Relaxed surfaces of N2Sr2F2KClCa2 (R3m)

Miller indices refer to the conventional cell with roughly a = 3.7 Å, c = 47.7 Å. A slab's termination, or an adsorbate's site, needn't be the most stable one. Unless it was free, the lattice is the bulk crystal's, which may come from another functional.

A (0001) slab (4 Ca, 2 Cl, 4 F, 2 K, 4 N and 4 Sr atoms), relaxed in r2SCAN with the first 10 atoms held:
20
Lattice="3.7085 0 0 0 6.4233 0 0 0 31.4372" pbc="T T F"
N 0 0 13.132
N 1.854 3.212 13.132
Sr 0 2.141 14.518
Sr 1.854 5.353 14.518
F 1.854 1.071 16.219
F 0 4.282 16.219
Ca 0 0 17.784
Ca 1.854 3.212 17.784
N 0 2.141 18.991
N 1.854 5.353 18.991
K 0 0.019 8.06
Cl 0 2.181 9.918
Cl 1.854 5.308 9.932
Ca 1.854 1.09 11.869
Ca 0 4.266 11.893
Sr 1.854 1.047 20.4
Sr 0 4.315 20.455
F 0 0.108 21.914
F 1.854 3.052 22.082
K 0 2.042 23.474

A (11-20) slab (12 Ca, 6 Cl, 12 F, 6 K, 12 N and 12 Sr atoms), relaxed in r2SCAN with the first 20 atoms held:
60
Lattice="6.4233 0 0 2.1411 15.8772 0 0 0 24.8312" pbc="T T F"
Sr 2.141 1.371 11.488
F 4.282 3.09 11.488
K 6.423 4.653 11.488
Cl 2.141 6.756 11.488
Ca 4.282 8.798 11.488
N 6.423 10.005 11.488
Sr 2.141 11.391 11.488
F 4.282 13.092 11.488
Ca 6.423 14.658 11.488
N 2.141 15.864 11.488
Sr 5.353 1.371 13.343
F 1.071 3.09 13.343
K 3.212 4.653 13.343
Cl 5.353 6.756 13.343
Ca 7.494 8.798 13.343
N 3.212 10.005 13.343
Sr 5.353 11.391 13.343
F 7.494 13.092 13.343
Ca 3.212 14.658 13.343
N 5.353 15.864 13.343
Cl 3.184 6.642 6.501
K 5.394 4.625 6.656
Sr 2.076 11.168 7.741
Sr 2.022 1.375 7.857
Ca 4.621 8.674 7.897
F 3.915 3.083 7.959
N 6.398 0.088 8.051
N 6.453 9.952 8.068
Ca 6.724 14.698 8.07
F 3.762 12.85 8.347
K 2.781 5.001 9.101
Cl 5.711 6.43 9.194
N 3.246 9.792 9.514
N 5.368 15.853 9.533
Sr 5.305 1.587 9.607
F 1.113 2.989 9.606
Sr 5.306 11.425 9.579
F 7.426 13.038 9.59
Ca 3.226 14.663 9.638
Ca 7.503 8.755 9.689
Ca 4.291 8.755 15.142
Sr 2.094 1.587 15.224
F 4.325 2.989 15.225
F 4.214 13.038 15.242
Ca 6.437 14.663 15.193
N 6.458 9.792 15.317
Sr 2.094 11.425 15.252
N 2.157 15.853 15.298
Cl 2.499 6.43 15.637
K 5.993 5.001 15.73
F 6.974 12.85 16.484
N 3.187 0.088 16.78
N 3.242 9.952 16.763
Ca 3.512 14.698 16.761
F 0.703 3.083 16.872
Ca 1.409 8.674 16.934
Sr 5.234 1.375 16.975
Sr 5.287 11.168 17.09
K 2.182 4.625 18.175
Cl 6.396 6.642 18.33

A (0001) slab (2 Ca, 1 Cl, 2 F, 1 K, 2 N and 2 Sr atoms), relaxed in r2SCAN with the first 4 atoms held:
10
Lattice="3.7085 0 0 -1.8542 3.2116 0 0 0 29.3345" pbc="T T F"
Sr 0 0 12.415
F 0 2.141 14.117
Ca 1.854 1.071 15.682
N 0 0 16.888
Cl 0 0 7.995
Ca 0 2.141 9.584
N 1.854 1.071 11.132
Sr 0 2.141 18.257
F 1.854 1.071 20.044
K 0 0 21.561

A (1 0 -1 10) slab (8 Ca, 4 Cl, 8 F, 4 K, 8 N and 8 Sr atoms), relaxed in r2SCAN with the first 20 atoms held:
40
Lattice="3.7085 0 0 0 19.1492 0 0 0 24.15" pbc="T T F"
Ca 1.854 3.105 10.443
Cl 0 0.814 10.697
N 0 4.705 10.655
F 0 8.461 10.705
Ca 1.854 10.358 10.718
Sr 1.854 6.452 10.768
N 0 11.956 10.931
Sr 1.854 13.703 11.044
F 0 15.726 10.971
K 1.854 17.621 10.985
Ca 0 4.901 13.106
N 1.854 6.5 13.318
Cl 1.854 2.609 13.36
Sr 0 8.248 13.431
F 1.854 10.257 13.368
Ca 0 12.153 13.38
K 0 0.267 13.648
N 1.854 13.752 13.594
F 1.854 17.521 13.634
Sr 0 15.498 13.707
Cl 1.854 18.127 7.817
Ca 0 1.385 7.906
N 1.854 2.829 8.12
Sr 0 4.635 8.084
K 0 15.714 8.139
F 1.854 6.722 8.175
Ca 0 8.659 8.274
N 1.854 10.094 8.417
Sr 0 11.887 8.361
F 1.854 13.876 8.372
Ca 1.854 6.74 15.767
N 0 8.376 15.854
F 0 11.975 15.911
Ca 1.854 13.905 15.956
Sr 1.854 9.991 16.115
N 0 15.571 16.135
F 0 0.097 16.268
Cl 0 4.517 16.279
K 1.854 2.12 16.419
Sr 1.854 17.19 16.412

A (10-17) slab (16 Ca, 8 Cl, 16 F, 8 K, 16 N and 16 Sr atoms), relaxed in r2SCAN with the first 30 atoms held:
80
Lattice="7.417 0 0 -1.8542 17.5569 0 0 0 27.1775" pbc="T T F"
Sr 1.854 15.141 11.815
Sr 5.563 15.141 11.815
F 0 17.152 12.05
F 3.708 17.152 12.05
K 0 1.466 12.35
K 3.708 1.466 12.35
Cl 1.854 3.825 12.421
Cl 5.563 3.825 12.421
Ca 0 6.128 12.517
Ca 3.708 6.128 12.517
N 1.854 7.677 12.97
N 5.563 7.677 12.97
Sr 0 9.387 13.347
Sr 3.708 9.387 13.347
F 1.854 11.383 13.589
F 5.563 11.383 13.589
Ca 0 13.255 13.889
Ca 3.708 13.255 13.889
N 1.854 14.803 14.342
N 5.563 14.803 14.342
Sr 0 16.512 14.719
Sr 3.708 16.512 14.719
F 0 0.966 14.954
F 3.708 0.966 14.954
K 1.854 2.837 15.255
K 5.563 2.837 15.255
Cl 0 5.196 15.325
Cl 3.708 5.196 15.325
Ca 1.854 7.499 15.422
Ca 5.563 7.499 15.422
F 1.854 9.159 8.163
Ca 0.15 10.678 8.403
Ca 3.558 10.678 8.403
N 5.563 11.912 8.731
N 1.854 12.16 8.782
Sr -0.017 13.795 8.941
Sr 3.726 13.796 8.941
F 1.855 15.73 9.238
F 5.562 15.729 9.221
K 1.856 0.017 9.253
K 5.56 0.019 9.254
Cl 0.003 2.409 9.289
Cl 3.705 2.411 9.288
Ca 5.563 4.743 9.746
Ca 1.854 4.746 9.756
N -0.015 6.126 10.185
N 3.724 6.126 10.185
Sr 1.854 7.9 10.3
Sr 5.563 7.909 10.417
F 0.031 9.961 10.693
F 3.677 9.961 10.693
Ca 1.854 11.928 11.121
Ca 5.563 11.873 11.081
N -0.009 13.43 11.465
N 3.718 13.43 11.465
N -0.007 9.029 15.873
N 3.715 9.031 15.873
Sr 1.854 10.8 16.215
Sr 5.563 10.779 16.197
F 0.058 12.746 16.561
F 3.651 12.745 16.562
Ca 1.854 14.655 16.711
Ca 5.563 14.672 16.892
N 0.016 16.293 17.132
N 3.692 16.292 17.132
Sr 0 0.29 17.633
Sr 3.709 0.279 17.648
F 1.842 2.322 17.822
F 5.574 2.32 17.823
K 0 4.258 18.275
K 3.708 4.253 18.271
Ca 0.005 8.865 18.28
Ca 3.703 8.866 18.28
Cl 1.855 6.637 18.509
Cl 5.561 6.627 18.489
N 5.563 10.406 18.636
N 1.855 10.519 18.632
F 5.563 13.629 18.942
Sr -0.088 11.974 19.166
Sr 3.797 11.975 19.165
